Relaxed point defects in Sc5TaN6 (C2/m)

Each is one defect in a periodic cell, named by the atoms that it adds and removes. Nearby atoms may have rearranged, and its site needn't be the most stable one. Unless it was free, the lattice is the bulk crystal's, which may come from another functional.

One interstitial O atom (N36OSc30Ta6), relaxed in PBEsol with the lattice free:
73
Lattice="0.0022 9.4507 0.0062 6.3701 -4.7205 5.147 3.6318 -0.0059 -10.2906" pbc="T T T"
N 4.565 1.527 -8.979
N 4.491 4.706 -8.965
N 4.56 7.905 -8.99
Ta 5.441 -0.031 -7.71
Sc 2.727 1.561 -7.686
Sc 5.459 3.137 -7.712
Ta 2.717 4.696 -7.686
Sc 5.439 6.28 -7.725
N 6.079 -1.54 -6.568
N 3.665 -0.003 -6.456
N 6.341 1.514 -6.461
N 6.428 4.699 -6.461
N 3.636 3.186 -6.424
N 3.603 6.246 -6.445
O 8.174 -1.591 -5.767
Sc 7.249 -0.001 -5.115
Sc 4.546 1.582 -5.133
Sc 1.829 3.128 -5.118
Sc 7.28 3.121 -5.139
Sc 4.551 4.714 -5.128
Sc 1.829 6.307 -5.138
Sc 7.266 6.257 -5.126
Sc 4.529 7.857 -5.131
Sc 1.82 9.438 -5.137
N 5.411 -0.008 -3.821
N 2.765 1.519 -3.825
N 8.21 1.521 -3.819
N 5.486 3.181 -3.82
N 2.702 4.718 -3.828
N 8.131 4.709 -3.821
N 5.495 6.241 -3.82
N 2.758 7.908 -3.818
N 8.224 -1.524 -3.532
Ta 3.649 -0.01 -2.567
Sc 0.933 1.551 -2.585
Sc 6.368 1.568 -2.555
Sc 3.654 3.141 -2.569
Sc 9.082 3.144 -2.566
Ta 0.915 4.736 -2.566
Sc 3.656 6.292 -2.565
Sc 0.938 7.864 -2.582
Sc 6.368 -1.585 -2.534
Ta 6.37 4.709 -2.55
N 7.248 -3.212 -1.289
N 4.532 -1.541 -1.301
N 1.896 -0.021 -1.322
N 7.326 0.005 -1.274
N 4.531 1.521 -1.31
N 1.8 3.187 -1.309
N 7.259 3.186 -1.316
N 4.607 4.716 -1.308
N 1.834 6.265 -1.317
Sc 5.467 -3.153 -0.002
Sc 5.475 -0.003 0
Sc 2.737 1.569 -0.009
Sc 0.018 3.138 0.016
Sc 5.466 3.122 -0.004
Sc 2.752 4.717 -0.007
Sc 0.02 6.315 -0.005
Sc 2.741 7.855 -0.003
Sc 0.019 9.424 -0.008
N 6.404 -1.532 1.326
N 3.583 -0.012 1.32
N 6.415 1.537 1.301
N 3.668 3.176 1.305
N 6.333 4.698 1.3
N 3.676 6.242 1.325
Sc 4.555 -1.585 2.568
Sc 4.563 1.577 2.56
Ta 4.588 4.709 2.577
N 5.558 -3.425 3.723
N 5.66 0.206 3.737
N 5.441 3.174 3.821
